Relaxed structures: I41/amd Sn(100) on R-3m PdCoO2(0001)

3 cells of Sn(100) on 8 of PdCoO2(0001), with [010] along [1-210]; the film is strained by +2.1% and −3.5% in the plane and +1.4% along its normal. The learned potential PET-MAD placed the film on the substrate, for up to three pairs of terminations. DFT then relaxed up to 6 Å on each side of the interface, with the rest of the substrate held and the rest of the film rigid, and the same atoms of each slab alone.

The interface (Co16O32Pd16Sn24), relaxed in r2SCAN+rVV10:
88
Lattice="5.634 0 0 0 9.7584 0 0 0 34.56" pbc="T T F"
O 1.409 0.821 6.773
O 4.226 0.821 6.773
O 0.001 3.26 6.773
O 2.818 3.26 6.773
O 1.409 5.7 6.773
O 4.226 5.7 6.773
O 0.001 8.139 6.773
O 2.818 8.139 6.773
Co 0 1.634 7.64
Co 2.817 1.634 7.64
Co 1.409 4.073 7.64
Co 4.226 4.073 7.64
Co 0 6.513 7.64
Co 2.817 6.513 7.64
Co 1.409 8.953 7.64
Co 4.226 8.953 7.64
O 0.002 0.007 8.626
O 2.819 0.007 8.626
O 1.41 2.447 8.626
O 4.227 2.447 8.626
O 0.002 4.886 8.626
O 2.819 4.886 8.626
O 1.41 7.326 8.626
O 4.227 7.326 8.626
Pd 0.003 0.003 10.59
Pd 2.82 0.003 10.59
Pd 1.411 2.442 10.59
Pd 4.228 2.442 10.59
Pd 0.003 4.882 10.59
Pd 2.82 4.882 10.59
Pd 1.411 7.322 10.59
Pd 4.228 7.322 10.59
O 2.82 0 12.583
O 1.414 2.44 12.581
O 4.226 2.441 12.581
O 0.003 4.88 12.582
O 2.82 4.877 12.581
O 1.409 7.321 12.582
O 4.231 7.321 12.582
O 0.003 9.756 12.582
Co 1.413 0.812 13.542
Co 4.227 0.812 13.542
Co 0.003 3.254 13.539
Co 2.82 3.252 13.546
Co 1.41 5.693 13.54
Co 4.23 5.693 13.54
Co 0.003 8.133 13.548
Co 2.82 8.135 13.543
O 0.003 1.628 14.476
O 2.82 1.623 14.508
O 1.409 4.068 14.505
O 4.231 4.068 14.505
O 0.003 6.504 14.508
O 2.82 6.505 14.476
O 1.414 8.947 14.51
O 4.226 8.947 14.51
Pd 0.002 1.633 16.552
Pd 1.411 4.067 16.636
Pd 4.227 4.067 16.636
Pd 0.002 6.496 16.649
Pd 2.819 6.503 16.552
Pd 2.819 1.641 16.651
Pd 1.41 8.947 16.658
Pd 4.228 8.947 16.659
Sn 2.819 0.033 18.736
Sn 2.819 3.289 18.723
Sn 0.002 4.852 18.715
Sn 0.002 8.104 18.746
Sn 0.002 1.521 19.033
Sn 2.819 6.617 19.033
Sn 2.818 3.041 21.705
Sn 0.001 5.106 21.703
Sn 0.002 8.364 21.723
Sn 2.819 9.545 21.717
Sn 0.001 1.91 21.866
Sn 2.818 6.238 21.866
Sn 2.818 0.187 24.747
Sn 0.001 1.454 24.748
Sn 2.818 3.44 24.747
Sn 0.001 4.706 24.748
Sn 2.818 6.693 24.747
Sn 0.001 7.959 24.748
Sn 0.002 1.752 27.719
Sn 2.82 3.146 27.718
Sn 0.002 5.005 27.719
Sn 2.82 6.399 27.718
Sn 0.002 8.258 27.719
Sn 2.82 9.652 27.718

The strained slab of I41/amd Sn(100) alone (Sn24), relaxed in r2SCAN+rVV10:
24
Lattice="5.634 0 0 0 9.7584 0 0 0 22.4" pbc="T T F"
Sn 2.818 0.039 6.814
Sn 0.001 1.62 6.813
Sn 2.818 3.292 6.817
Sn 0.001 4.873 6.816
Sn 2.819 6.545 6.816
Sn 0.002 8.125 6.816
Sn 0.003 1.685 9.711
Sn 2.82 3.226 9.712
Sn 0.003 4.938 9.711
Sn 2.82 6.479 9.711
Sn 0.002 8.191 9.712
Sn 2.82 9.732 9.711
Sn 2.823 0.195 12.678
Sn 0.005 1.462 12.679
Sn 2.823 3.448 12.678
Sn 0.005 4.715 12.679
Sn 2.823 6.701 12.678
Sn 0.005 7.968 12.679
Sn 0.007 1.76 15.65
Sn 2.825 3.154 15.649
Sn 0.007 5.013 15.65
Sn 2.825 6.407 15.649
Sn 0.007 8.266 15.65
Sn 2.825 9.66 15.649

The interface (Co16O32Pd16Sn24), relaxed in r2SCAN+rVV10:
88
Lattice="5.634 0 0 0 9.7584 0 0 0 34.56" pbc="T T F"
Pd 0.01 0.014 6.797
Pd 2.827 0.014 6.797
Pd 1.418 2.454 6.797
Pd 4.235 2.454 6.797
Pd 0.01 4.893 6.797
Pd 2.827 4.893 6.797
Pd 1.418 7.333 6.797
Pd 4.235 7.333 6.797
O 2.815 0.003 8.862
O 5.632 0.003 8.862
O 1.406 2.442 8.862
O 4.223 2.442 8.862
O 2.815 4.882 8.862
O 5.632 4.882 8.862
O 1.406 7.321 8.862
O 4.223 7.321 8.862
Co 1.405 0.815 9.8
Co 4.223 0.815 9.8
Co 2.814 3.255 9.8
Co 5.631 3.255 9.8
Co 1.405 5.695 9.8
Co 4.223 5.695 9.8
Co 2.814 8.134 9.8
Co 5.631 8.134 9.8
O 2.814 1.629 10.755
O 5.632 1.629 10.755
O 1.406 4.068 10.755
O 4.223 4.068 10.755
O 2.814 6.508 10.755
O 5.632 6.508 10.755
O 1.406 8.947 10.755
O 4.223 8.947 10.755
Pd 2.808 1.629 12.743
Pd 5.625 1.631 12.741
Pd 1.397 4.079 12.735
Pd 4.216 4.073 12.738
Pd 2.806 6.521 12.749
Pd 5.621 6.516 12.752
Pd 4.21 8.948 12.757
Pd 1.394 8.954 12.756
O 2.801 1.635 14.733
O 5.617 1.636 14.729
O 1.386 4.091 14.716
O 4.21 4.078 14.722
O 2.795 6.535 14.748
O 5.607 6.524 14.755
O 1.384 8.964 14.762
O 4.196 8.951 14.767
Co 2.789 0.024 15.72
Co 5.606 0.027 15.711
Co 1.394 2.465 15.651
Co 4.21 2.453 15.678
Co 2.792 4.895 15.663
Co 5.615 4.886 15.682
Co 1.383 7.334 15.715
Co 4.2 7.327 15.723
O 4.183 0.849 16.692
O 1.359 0.88 16.696
O 5.622 3.242 16.683
O 2.84 3.303 16.677
O 4.191 5.637 16.704
O 1.372 5.69 16.681
O 2.801 8.134 16.708
O 5.621 8.166 16.706
Sn 3.923 4.334 18.524
Sn 1.021 2.13 18.573
Sn 3.862 1.134 18.93
Sn 1.133 5.393 18.92
Sn 2.943 7.909 18.899
Sn 0.12 8.403 18.894
Sn 3.264 0.989 21.924
Sn 0.486 2.59 21.875
Sn 3.306 4.273 21.882
Sn 0.447 5.888 21.908
Sn 3.29 7.485 21.933
Sn 0.502 9.119 21.913
Sn 3.317 1.149 24.929
Sn 0.499 2.415 24.931
Sn 3.317 4.401 24.929
Sn 0.499 5.668 24.931
Sn 3.317 7.654 24.929
Sn 0.499 8.921 24.931
Sn 3.319 0.855 27.901
Sn 0.501 2.714 27.901
Sn 3.319 4.107 27.901
Sn 0.501 5.967 27.901
Sn 3.319 7.36 27.901
Sn 0.501 9.219 27.901
